Relaxed surfaces of Hf4C3O (Cmmm)

Miller indices refer to the conventional cell with roughly a = 6.6 Å, b = 9.2 Å, c = 3.3 Å. A slab's termination, or an adsorbate's site, needn't be the most stable one. Unless it was free, the lattice is the bulk crystal's, which may come from another functional.

A (201) slab with H added as an adsorbate (12 C, 1 H, 16 Hf and 4 O atoms), relaxed in RPBE with the first 16 atoms held:
33
Lattice="6.593 0 0 0.0195 6.593 0 0 0 22.128" pbc="T T F"
C 4.143 0.819 6.254
C 0.832 4.14 6.254
C 4.148 4.136 6.34
O 0.824 0.822 6.355
Hf 2.533 2.525 6.417
Hf 5.762 2.5 6.437
Hf 5.729 5.712 6.402
Hf 2.517 5.755 6.437
O 5.807 5.79 8.515
C 2.489 2.481 8.619
C 5.78 2.484 8.611
C 2.501 5.773 8.611
Hf 0.886 0.883 8.711
Hf 4.086 0.875 8.688
Hf 0.888 4.083 8.688
Hf 4.086 4.074 8.657
Hf 2.459 2.452 10.918
C 0.836 0.833 11.011
C 4.145 0.832 11.021
Hf 5.815 2.47 10.962
C 0.844 4.143 11.021
O 4.147 4.134 10.973
Hf 2.488 5.807 10.962
Hf 5.84 5.822 11.016
Hf 0.811 0.808 13.213
Hf 4.165 0.834 13.204
Hf 0.846 4.163 13.204
O 2.527 2.519 13.263
C 5.799 2.498 13.337
C 2.515 5.792 13.337
C 5.802 5.785 13.302
Hf 4.21 4.198 13.618
H 4.046 4.032 15.468

A (201) slab with H added as an adsorbate (12 C, 1 H, 16 Hf and 4 O atoms), relaxed in RPBE with the first 16 atoms held:
33
Lattice="6.593 0 0 0.0195 6.593 0 0 0 22.128" pbc="T T F"
C 4.143 0.819 6.254
C 0.832 4.14 6.254
C 4.148 4.136 6.34
O 0.824 0.822 6.355
Hf 2.533 2.525 6.417
Hf 5.762 2.5 6.437
Hf 5.729 5.712 6.402
Hf 2.517 5.755 6.437
O 5.807 5.79 8.515
C 2.489 2.481 8.619
C 5.78 2.484 8.611
C 2.501 5.773 8.611
Hf 0.886 0.883 8.711
Hf 4.086 0.875 8.688
Hf 0.888 4.083 8.688
Hf 4.086 4.074 8.657
Hf 2.436 2.427 10.916
Hf 5.826 2.433 10.934
Hf 2.452 5.821 10.922
C 0.834 0.835 10.999
C 4.137 0.831 11.008
C 0.84 4.126 11.014
Hf 5.856 5.83 10.957
O 4.134 4.113 11.081
Hf 0.82 0.754 13.188
Hf 4.139 0.77 13.165
Hf 0.852 4.184 13.176
Hf 4.17 4.243 13.178
O 2.525 2.497 13.3
C 5.793 5.766 13.295
C 2.52 5.764 13.384
C 5.803 2.482 13.476
H 5.439 2.55 14.549

A (201) slab (12 C, 16 Hf and 4 O atoms), relaxed in RPBE with the first 16 atoms held:
32
Lattice="6.593 0 0 0.0195 6.593 0 0 0 22.128" pbc="T T F"
C 4.143 0.819 6.254
C 0.832 4.14 6.254
C 4.148 4.136 6.34
O 0.824 0.822 6.355
Hf 2.533 2.525 6.417
Hf 5.762 2.5 6.437
Hf 5.729 5.712 6.402
Hf 2.517 5.755 6.437
O 5.807 5.79 8.515
C 2.489 2.481 8.619
C 5.78 2.484 8.611
C 2.501 5.773 8.611
Hf 0.886 0.883 8.711
Hf 4.086 0.875 8.688
Hf 0.888 4.083 8.688
Hf 4.086 4.074 8.657
Hf 2.437 2.43 10.914
Hf 5.829 2.438 10.939
Hf 2.455 5.822 10.939
C 0.834 0.831 11.011
C 4.136 0.83 11.02
C 0.842 4.134 11.02
Hf 5.848 5.831 10.971
O 4.128 4.116 11.119
Hf 0.79 0.788 13.211
Hf 4.152 0.816 13.192
Hf 0.828 4.15 13.192
Hf 4.207 4.194 13.23
O 2.498 2.49 13.276
C 5.787 5.77 13.293
C 5.774 2.495 13.376
C 2.511 5.767 13.376
